Relaxed point defects in Mg30CdZnO32 (P4/mmm)

Each is one defect in a periodic cell, named by the atoms that it adds and removes. Nearby atoms may have rearranged, and its site needn't be the most stable one. Unless it was free, the lattice is the bulk crystal's, which may come from another functional.

Zn in place of one O atom (Cd2Mg60O63Zn3, charge +4), relaxed in r2SCAN:
128
Lattice="-8.4554 -8.4554 0 8.4554 -8.4554 0 0 -8.4554 8.4581" pbc="T T T"
O 0.004 -14.733 0
O 2.061 -12.684 0.048
Mg -6.356 -10.557 0.027
O -4.216 -10.598 0.002
O 0.007 -10.633 0.001
Mg 6.333 -10.572 0.018
O -2.113 -8.492 0.015
O 6.34 -8.427 0.007
Mg 2.099 -6.354 0.028
Mg -2.122 -6.336 0.018
O -0.003 -6.342 0.045
O -2.111 -4.227 0.007
O 2.097 -4.228 0.016
O -0.002 -2.114 0.042
Mg -0.014 -4.226 0.075
Mg -2.614 -12.716 1.696
O -0.012 -16.905 1.999
Mg 0.055 -14.958 1.992
O -4.419 -12.685 2.026
Mg 0.075 -10.399 1.995
O -0.014 -8.458 2
O 2.113 -14.761 2.094
O -2.023 -14.554 2.095
Mg 2.36 -12.684 2.089
O 4.306 -12.683 2.051
O -1.97 -10.888 2.114
Mg -4.343 -10.563 2.114
O 2.114 -10.607 2.097
Mg 4.286 -10.553 2.09
O 6.355 -10.552 2.115
O -6.374 -10.545 2.119
Mg -6.301 -8.469 2.079
O -4.2 -8.493 2.085
Mg 6.319 -8.493 2.081
Mg -2.132 -8.399 2.084
Mg 2.157 -8.44 2.081
O 4.248 -8.425 2.084
Mg -4.171 -6.356 2.089
O -2.101 -6.354 2.115
O 2.082 -6.367 2.12
Mg 4.116 -6.361 2.113
Mg -0.004 -6.33 2.116
Mg -2.093 -4.226 2.105
O -0.01 -4.226 2.115
Mg 2.043 -4.229 2.12
Mg -0.006 -2.121 2.115
Zn -0.902 -12.632 3.141
O -0.02 -14.315 3.936
O 0.005 -11.011 3.981
O -0.001 -19.099 4.217
Mg 2.101 -19.03 4.225
Mg -4.216 -16.898 4.221
O 2.213 -16.857 4.207
O -2.197 -16.823 4.185
Cd 0.007 -16.835 4.237
O -4.263 -14.818 4.207
Mg 2.261 -14.787 4.177
O 4.281 -14.841 4.204
O -6.376 -12.683 4.222
O 2.323 -12.683 4.183
Zn 4.35 -12.681 4.214
O 6.376 -12.682 4.212
Mg 2.26 -10.576 4.185
Mg 6.354 -10.569 4.209
O -4.264 -10.549 4.204
O 4.282 -10.525 4.207
Mg -4.219 -8.468 4.219
O -2.199 -8.545 4.18
Cd 0.009 -8.526 4.24
O 2.216 -8.507 4.209
Mg -2.102 -6.338 4.209
O -0.001 -6.265 4.217
Mg 2.104 -6.336 4.226
Mg 0.001 -4.227 4.212
Mg -2.227 -14.752 4.256
Zn -4.343 -12.685 4.257
Mg -2.234 -10.606 4.273
O -2.318 -12.682 4.356
Mg 0.572 -12.684 4.795
O 0.009 -21.138 6.286
Mg -4.189 -19.006 6.316
O -2.091 -18.999 6.309
Mg 0.01 -19.021 6.304
O 2.102 -19.013 6.331
O -4.223 -16.917 6.349
O 4.229 -16.906 6.345
O -6.352 -14.808 6.332
O -2.085 -14.797 6.334
Mg 4.264 -14.816 6.313
O 6.363 -14.826 6.305
O 2.069 -14.741 6.284
Mg -6.337 -12.684 6.313
Mg 6.351 -12.684 6.273
O -2.088 -10.569 6.336
O 2.078 -10.624 6.293
Mg 0.01 -6.345 6.304
Mg 4.205 -19.025 6.351
Mg -6.31 -16.92 6.355
Mg -2.137 -16.897 6.355
O 0.006 -16.867 6.445
Mg 2.142 -16.901 6.352
Mg 6.318 -16.925 6.355
Mg -4.248 -14.797 6.35
O -4.26 -12.683 6.403
Mg -2.147 -12.684 6.406
O 4.267 -12.683 6.366
O 0.007 -8.496 6.447
Mg -0.021 -14.793 6.519
O 0.003 -12.684 6.53
Mg 2.283 -12.683 6.505
Mg -0.018 -10.573 6.512
Mg 0.01 -21.139 8.229
O -2.095 -21.145 8.33
Mg -2.101 -19.024 8.377
Mg 2.141 -19.027 8.426
Mg -4.22 -16.921 8.445
Mg 0.004 -16.888 8.445
Mg 4.232 -16.905 8.442
Mg -6.315 -14.796 8.428
Mg 6.349 -14.811 8.372
Mg -4.193 -12.683 8.444
Mg 4.121 -12.684 8.367
Mg 0.004 -8.48 8.445
O 4.232 -19.019 8.453
O -6.33 -16.915 8.451
O 2.122 -16.907 8.45
O -4.22 -14.804 8.454
O 4.23 -14.773 8.451

Zn in place of one O atom (Cd2Mg60O63Zn3, charge -2, atomic moments summing to 1.1 μB), loosely relaxed in r2SCAN:
128
Lattice="-8.4554 -8.4554 0 8.4554 -8.4554 0 0 -8.4554 8.4581" pbc="T T T"
Mg -2.098 -14.82 0.025
Mg 2.092 -14.819 0.026
Mg -6.363 -10.555 0.025
Mg 6.358 -10.554 0.025
O -0.003 -8.46 1.977
Zn -0.005 -16.915 2.088
Mg 4.242 -14.774 2.109
O -2.22 -14.698 2.114
O 2.212 -14.7 2.114
Mg -0.004 -14.614 2.137
O -4.232 -12.687 2.063
Mg -2.145 -12.669 2.108
Mg 2.138 -12.67 2.108
O 4.224 -12.688 2.063
Mg 6.31 -12.706 2.108
O -0.003 -12.624 2.082
O -6.243 -10.674 2.113
O 6.235 -10.677 2.114
Mg -4.213 -10.601 2.109
O -2.107 -10.564 2.111
Mg -0.002 -10.587 2.076
O 2.102 -10.564 2.112
Mg 4.207 -10.602 2.108
Mg -6.157 -8.46 2.148
O -4.167 -8.459 2.082
Mg -2.13 -8.459 2.076
Mg 2.126 -8.459 2.076
O 4.162 -8.46 2.082
Mg 6.153 -8.459 2.127
O -2.107 -6.354 2.111
O 2.102 -6.355 2.112
Mg -0.002 -6.332 2.076
Mg 4.206 -6.318 2.108
O -0.003 -4.295 2.082
Mg 2.138 -4.25 2.108
Mg -0.004 -2.304 2.137
Mg 2.095 -19.012 4.205
Mg -6.32 -14.777 4.23
O -4.258 -14.8 4.228
Mg -2.101 -14.816 4.203
Mg 2.095 -14.818 4.204
O 4.255 -14.799 4.227
Mg 6.316 -14.777 4.23
O -6.343 -12.715 4.227
Zn -4.231 -12.689 4.225
O -2.119 -12.658 4.228
O 2.112 -12.66 4.227
Zn 4.224 -12.691 4.224
O 6.336 -12.716 4.228
O -0.002 -10.672 4.219
O -4.201 -10.578 4.227
Mg -2.139 -10.597 4.229
Mg 2.136 -10.597 4.23
O 4.198 -10.575 4.228
Mg 6.355 -10.558 4.203
O -2.213 -8.459 4.218
Cd 0 -8.46 4.205
O 2.213 -8.46 4.221
O -0.002 -6.247 4.22
O -0.007 -19.309 4.305
O -2.388 -16.914 4.3
O 2.401 -16.915 4.311
O -0.008 -14.52 4.306
Mg -0.004 -12.629 4.252
Mg -4.166 -8.46 4.253
Mg 4.171 -8.46 4.25
Mg -0.004 -4.29 4.252
Cd 0.013 -16.915 4.375
Mg -0.003 -19.073 6.34
O -2.123 -19.033 6.344
O 2.116 -19.034 6.345
Mg -2.159 -16.915 6.34
Mg 2.158 -16.915 6.341
O -6.343 -14.801 6.322
Mg -4.23 -14.796 6.339
O -2.122 -14.795 6.344
Mg -0.003 -14.756 6.341
O 2.116 -14.795 6.345
Mg 4.226 -14.797 6.338
O 6.34 -14.8 6.321
Mg -6.34 -12.687 6.339
Mg -2.12 -12.686 6.338
Mg 2.115 -12.687 6.338
Mg 6.335 -12.687 6.338
Mg -4.229 -10.577 6.338
O -2.116 -10.574 6.321
O 2.112 -10.573 6.322
Mg 4.226 -10.578 6.338
Mg -0.002 -23.218 6.356
O -0.002 -21.157 6.364
Mg -6.306 -16.914 6.357
O -4.243 -16.914 6.364
O 4.242 -16.915 6.365
Mg 6.301 -16.915 6.355
O -4.23 -12.687 6.379
O -0.002 -12.672 6.364
O 4.226 -12.687 6.379
Mg -0.002 -10.611 6.356
O -0.001 -8.459 6.408
O -0.005 -16.915 6.518
Mg -0.009 -8.459 8.328
O -0.002 -23.142 8.371
O -2.124 -21.124 8.447
Mg -0.002 -21.125 8.431
O 2.118 -21.124 8.448
O -4.213 -19.035 8.447
Mg -2.12 -19.031 8.437
O -0.002 -19.041 8.449
Mg 2.115 -19.032 8.437
O 4.206 -19.037 8.447
O -6.234 -16.915 8.376
Mg -4.214 -16.915 8.432
O -2.129 -16.914 8.449
O 2.123 -16.914 8.449
Mg 4.206 -16.915 8.429
O 6.221 -16.915 8.367
O -4.213 -14.794 8.447
Mg -2.12 -14.797 8.437
O -0.002 -14.789 8.45
Mg 2.115 -14.796 8.437
O 4.206 -14.793 8.447
Mg -4.231 -12.687 8.449
O -2.124 -12.705 8.447
Mg -0.002 -12.704 8.431
O 2.118 -12.705 8.447
Mg 4.225 -12.687 8.448
O -0.001 -10.687 8.371
Mg -0.003 -16.915 8.453

Zn in place of one O atom (Cd2Mg60O63Zn3, charge -4), loosely relaxed in r2SCAN:
128
Lattice="-8.4554 -8.4554 0 8.4554 -8.4554 0 0 -8.4554 8.4581" pbc="T T T"
Mg 2.075 -14.834 0.049
Mg -2.072 -14.843 0.058
Mg -6.384 -10.537 0.051
Mg 6.39 -10.527 0.064
O -0.005 -8.46 1.97
Zn -0.006 -16.919 2.08
O -2.279 -14.648 2.12
O 2.272 -14.644 2.116
O -4.23 -12.688 2.056
Mg -2.147 -12.667 2.11
Mg 2.143 -12.664 2.108
O 4.224 -12.689 2.056
Mg 6.309 -12.709 2.11
O -0.002 -12.631 2.082
O -6.185 -10.734 2.115
O 6.175 -10.731 2.12
Mg -4.207 -10.605 2.108
O -2.102 -10.56 2.108
Mg -0.003 -10.594 2.074
O 2.096 -10.559 2.109
Mg 4.199 -10.604 2.11
Mg -6.204 -8.453 2.13
O -4.179 -8.46 2.077
Mg -2.139 -8.46 2.075
Mg 2.129 -8.459 2.074
O 4.166 -8.459 2.086
O -2.102 -6.36 2.108
O 2.095 -6.361 2.109
Mg -4.205 -6.314 2.108
Mg -0.003 -6.326 2.074
Mg 4.198 -6.316 2.11
O -0.001 -4.291 2.082
Mg 2.144 -4.258 2.108
Mg 0.008 -14.655 2.158
Mg 6.189 -8.453 2.18
Mg 0.015 -2.27 2.155
Mg -2.072 -18.987 4.182
Mg 2.074 -18.992 4.185
Mg -6.32 -14.776 4.233
O -4.273 -14.801 4.234
Mg -2.075 -14.839 4.187
Mg 2.074 -14.836 4.187
O 4.261 -14.802 4.231
Mg 6.311 -14.776 4.233
O -6.343 -12.73 4.231
Zn -4.231 -12.689 4.212
Zn 4.226 -12.686 4.21
O 6.341 -12.726 4.233
O -2.115 -12.649 4.233
O 2.112 -12.646 4.231
O -0.003 -10.67 4.213
O -4.195 -10.572 4.231
Mg -2.145 -10.599 4.233
Mg 2.135 -10.6 4.233
O 4.183 -10.573 4.234
Mg -4.173 -8.46 4.249
O -2.22 -8.46 4.212
Cd -0.01 -8.46 4.214
O 2.202 -8.46 4.216
O -0.002 -6.249 4.214
Cd -0.026 -16.914 4.326
O 2.399 -16.913 4.332
Mg -0.003 -12.619 4.253
Mg 4.147 -8.46 4.254
Mg -0.002 -4.3 4.252
O 0.009 -19.34 4.351
O -2.443 -16.912 4.351
O 0.007 -14.49 4.351
Mg -0.003 -23.217 6.346
Mg -0.001 -19.067 6.337
Mg -6.304 -16.915 6.346
Mg -2.157 -16.915 6.337
Mg 2.147 -16.915 6.334
O -6.341 -14.8 6.313
Mg -4.231 -14.797 6.336
Mg -0.001 -14.762 6.338
Mg 4.227 -14.8 6.338
O 6.339 -14.8 6.312
Mg -6.341 -12.687 6.336
Mg -2.117 -12.684 6.339
Mg 2.114 -12.687 6.336
Mg 6.338 -12.688 6.337
Mg -4.228 -10.574 6.339
O -2.116 -10.573 6.313
Mg -0.003 -10.612 6.348
O 2.114 -10.574 6.312
Mg 4.225 -10.576 6.335
O -0.002 -21.157 6.366
O -2.125 -19.036 6.352
O 2.121 -19.037 6.353
O -4.245 -16.915 6.368
O 4.237 -16.915 6.364
Mg 6.301 -16.915 6.356
O -2.125 -14.793 6.352
O 2.121 -14.793 6.353
O -4.228 -12.687 6.382
O -0.002 -12.674 6.365
O 4.227 -12.687 6.381
O 0.001 -8.459 6.431
O -0.001 -16.914 6.522
O 0.001 -23.116 8.32
O -6.198 -16.913 8.319
O 6.212 -16.913 8.344
O 0.003 -10.717 8.321
O -2.121 -21.116 8.444
Mg -0.002 -21.128 8.427
O 2.12 -21.116 8.442
O -4.203 -19.035 8.442
Mg -2.122 -19.035 8.431
Mg 2.118 -19.034 8.431
O 4.198 -19.034 8.445
Mg -4.212 -16.915 8.425
Mg -0.002 -16.915 8.449
Mg 4.214 -16.915 8.432
O -4.203 -14.794 8.442
Mg -2.122 -14.795 8.431
Mg 2.118 -14.796 8.43
O 4.198 -14.795 8.444
Mg -4.227 -12.683 8.449
O -2.121 -12.715 8.444
Mg -0.001 -12.703 8.427
O 2.12 -12.716 8.442
Mg 4.227 -12.688 8.448
Mg 0.028 -8.448 8.37
O -0.003 -19.037 8.451
O -2.125 -16.915 8.451
O 2.12 -16.915 8.453
O -0.003 -14.793 8.452

Zn in place of one O atom (Cd2Mg60O63Zn3, charge +3, atomic moments summing to 0.7 μB), loosely relaxed in r2SCAN:
128
Lattice="-8.4554 -8.4554 0 8.4554 -8.4554 0 0 -8.4554 8.4581" pbc="T T T"
Mg -2.118 -14.754 0.007
O 0.02 -14.773 0.029
Mg 2.174 -14.739 0.009
O -2.112 -12.684 0.002
O 2.124 -12.674 0.007
Mg 4.228 -12.684 0.007
Mg -6.297 -10.575 0.007
O -4.227 -10.569 0.002
O 4.241 -10.55 0.02
O -6.316 -8.437 0.029
O 4.236 -6.356 0.015
O -4.218 -6.332 0.008
O -2.094 -4.216 0.02
O 2.101 -4.221 0.014
O 6.448 -8.442 0.165
O 0.014 -2.013 0.163
Zn -0.732 -17.646 1.478
O -0.006 -8.462 1.952
O -2.11 -14.769 2.143
O 2.08 -14.833 2.12
Mg 0.004 -14.596 2.11
O -4.224 -12.68 2.083
Mg 2.119 -12.652 2.116
O 4.243 -12.669 2.087
Mg -2.124 -12.644 2.116
O -0.002 -12.637 2.09
O -6.313 -10.566 2.144
Mg -4.187 -10.58 2.115
O -2.109 -10.566 2.112
Mg -0.006 -10.577 2.074
O 2.097 -10.566 2.113
Mg 4.158 -10.577 2.121
O 6.418 -10.495 2.142
Mg -6.14 -8.453 2.11
O -4.181 -8.458 2.09
Mg -2.121 -8.462 2.074
Mg 2.079 -8.458 2.081
O 4.084 -8.448 2.092
O -2.11 -6.359 2.113
Mg -0.002 -6.378 2.08
O 2.103 -6.355 2.113
Mg -4.196 -6.337 2.117
Mg 4.142 -6.271 2.111
O 0.009 -4.373 2.093
Mg -2.121 -4.298 2.122
Mg 2.186 -4.315 2.11
Mg 5.899 -8.209 2.301
Mg 0.248 -2.559 2.304
Cd -0.01 -16.922 4.113
O 0.025 -19.165 4.232
O -2.252 -16.888 4.23
O 2.216 -16.92 4.194
Mg -6.331 -14.788 4.234
O -4.23 -14.811 4.22
Mg 2.144 -14.768 4.235
O 4.228 -14.815 4.225
Mg 6.319 -14.794 4.222
O -0.007 -14.697 4.193
O -6.354 -12.687 4.219
O -2.097 -12.668 4.241
Mg 0.003 -12.663 4.234
O 2.098 -12.685 4.224
Zn 4.221 -12.692 4.247
O 6.362 -12.684 4.22
O -0.002 -10.687 4.224
O -4.211 -10.554 4.24
Mg -2.126 -10.583 4.22
Mg 2.119 -10.594 4.222
O 4.228 -10.551 4.219
Mg -4.206 -8.454 4.234
O -2.23 -8.459 4.223
Cd -0.006 -8.464 4.157
O 2.215 -8.46 4.237
O -0.002 -6.242 4.235
Mg -0.004 -21.201 4.302
Mg -4.288 -16.916 4.301
Mg -2.142 -14.717 4.278
Zn -4.218 -12.675 4.259
Mg -6.26 -10.6 4.279
Mg 6.305 -10.607 4.259
Mg -0.001 -23.186 6.298
O -2.114 -19.026 6.323
O 2.127 -19.024 6.339
Mg 4.23 -19.023 6.348
Mg -6.273 -16.914 6.299
Mg 2.117 -16.911 6.346
O -2.112 -14.786 6.338
Mg 0.002 -14.795 6.345
O 2.113 -14.8 6.328
Mg 4.228 -14.796 6.346
Mg -2.111 -12.682 6.349
Mg 2.117 -12.685 6.346
Mg 0.007 -10.584 6.3
Mg -2.127 -8.45 6.298
O 0.002 -21.138 6.362
Mg 0.003 -19.035 6.355
O -4.225 -16.911 6.362
Mg -2.122 -16.909 6.354
O -0.003 -16.916 6.365
O 4.251 -16.913 6.381
O -6.347 -14.803 6.354
Mg -4.221 -14.783 6.354
O 6.355 -14.815 6.362
Mg -6.326 -12.678 6.353
O -4.217 -12.675 6.391
O 0 -12.662 6.38
O 4.226 -12.687 6.381
Mg 6.329 -12.68 6.353
O 2.098 -10.558 6.361
Mg 4.233 -10.584 6.353
O -2.09 -10.546 6.372
O -0.001 -8.458 6.354
Mg -8.227 -16.682 8.152
Mg 0.003 -21.101 8.444
Mg -2.111 -19.023 8.444
O -0.004 -19.034 8.43
Mg 2.098 -19.022 8.449
Mg -4.189 -16.909 8.444
O -2.121 -16.916 8.429
Mg -0.007 -16.92 8.409
O 2.105 -16.915 8.428
Mg 4.148 -16.906 8.447
Mg -2.11 -14.814 8.449
O -0.003 -14.808 8.427
Mg 2.098 -14.814 8.435
Mg 0.005 -12.764 8.447
Mg -2.184 -10.642 8.406
Mg -4.22 -21.132 8.45

Zn in place of one O atom (Cd2Mg60O63Zn3, charge -1, atomic moments summing to 1.9 μB), loosely relaxed in r2SCAN:
128
Lattice="-8.4554 -8.4554 0 8.4554 -8.4554 0 0 -8.4554 8.4581" pbc="T T T"
Mg -2.107 -14.81 0.019
Mg 2.102 -14.81 0.019
Mg -6.352 -10.565 0.018
Mg 6.349 -10.563 0.019
O -0.004 -8.46 1.974
Zn -0.003 -16.916 2.051
O -2.208 -14.71 2.117
O 2.203 -14.71 2.116
Mg -0.002 -14.599 2.128
O -4.231 -12.688 2.069
Mg -2.145 -12.667 2.109
Mg 2.14 -12.667 2.108
O 4.225 -12.687 2.069
O -0.002 -12.63 2.088
O -6.253 -10.665 2.116
O 6.247 -10.665 2.117
Mg -4.21 -10.602 2.108
O -2.11 -10.567 2.112
Mg -0.002 -10.588 2.08
O 2.105 -10.566 2.112
Mg 4.204 -10.602 2.109
Mg -6.142 -8.46 2.127
O -4.173 -8.459 2.087
Mg -2.131 -8.459 2.08
Mg 2.125 -8.459 2.08
O 4.167 -8.46 2.088
Mg 6.137 -8.459 2.128
O -2.109 -6.352 2.112
O 2.104 -6.352 2.113
Mg -4.21 -6.317 2.108
Mg -0.002 -6.332 2.08
Mg 4.204 -6.317 2.108
Mg -2.145 -4.252 2.109
O -0.003 -4.29 2.088
Mg 2.14 -4.253 2.108
Mg -0.002 -2.321 2.128
Mg -6.322 -14.779 4.23
O -4.249 -14.806 4.23
Mg -2.123 -14.795 4.213
Mg 2.117 -14.796 4.211
O 4.244 -14.806 4.229
Mg 6.317 -14.779 4.23
O -6.349 -12.706 4.229
Zn -4.232 -12.69 4.229
O -2.113 -12.668 4.23
O 2.106 -12.669 4.229
Zn 4.223 -12.691 4.228
O 6.343 -12.707 4.23
O -0.002 -10.681 4.221
Mg -6.338 -10.579 4.212
O -4.212 -10.57 4.23
Mg -2.138 -10.595 4.229
Mg 2.133 -10.595 4.23
O 4.206 -10.57 4.23
Mg 6.332 -10.58 4.212
O -2.224 -8.459 4.22
Cd -0.003 -8.46 4.193
O 2.219 -8.46 4.222
O -0.002 -6.238 4.221
O -0.002 -19.243 4.297
O -2.331 -16.915 4.298
Cd -0.004 -16.915 4.346
O 2.325 -16.915 4.297
O -0.002 -14.587 4.298
Mg -0.003 -12.651 4.253
Mg -4.194 -8.46 4.253
Mg 4.189 -8.46 4.253
Mg -0.003 -4.268 4.254
Mg -0.002 -23.216 6.345
O -2.119 -19.031 6.343
O 2.115 -19.031 6.342
Mg -6.304 -16.914 6.345
Mg 6.3 -16.914 6.346
O -6.343 -14.8 6.326
Mg -4.231 -14.794 6.342
O -2.119 -14.797 6.343
O 2.115 -14.797 6.343
Mg 4.227 -14.795 6.342
O 6.339 -14.801 6.327
Mg -6.338 -12.687 6.342
Mg -2.122 -12.685 6.342
Mg 2.118 -12.686 6.341
Mg 6.334 -12.688 6.342
Mg -4.229 -10.578 6.342
O -2.116 -10.573 6.326
Mg -0.002 -10.613 6.345
O 2.112 -10.574 6.326
Mg 4.225 -10.579 6.341
O -0.002 -21.15 6.361
Mg -0.002 -19.071 6.355
O -4.237 -16.914 6.361
Mg -2.159 -16.914 6.355
Mg 2.155 -16.914 6.355
O 4.234 -16.914 6.361
Mg -0.002 -14.758 6.355
O -4.229 -12.687 6.378
O -0.002 -12.679 6.361
O 4.226 -12.687 6.378
O -0.001 -8.459 6.389
O -0.001 -16.914 6.488
Mg -0.002 -8.459 8.286
O -0.002 -23.173 8.388
O -2.12 -21.128 8.449
Mg -0.002 -21.126 8.431
O 2.116 -21.128 8.449
O -4.216 -19.033 8.449
Mg -2.119 -19.031 8.442
O -0.002 -19.04 8.447
Mg 2.115 -19.031 8.442
O 4.211 -19.032 8.449
O -6.261 -16.915 8.388
Mg -4.214 -16.914 8.431
O -2.128 -16.914 8.447
Mg -0.002 -16.914 8.447
O 2.123 -16.914 8.448
Mg 4.209 -16.914 8.432
O 6.258 -16.915 8.39
O -4.216 -14.796 8.449
Mg -2.119 -14.797 8.442
O -0.002 -14.79 8.448
Mg 2.115 -14.797 8.442
O 4.212 -14.796 8.449
Mg -4.23 -12.687 8.45
O -2.12 -12.7 8.449
Mg -0.002 -12.703 8.431
O 2.116 -12.701 8.448
Mg 4.226 -12.687 8.449
O -0.002 -10.656 8.388
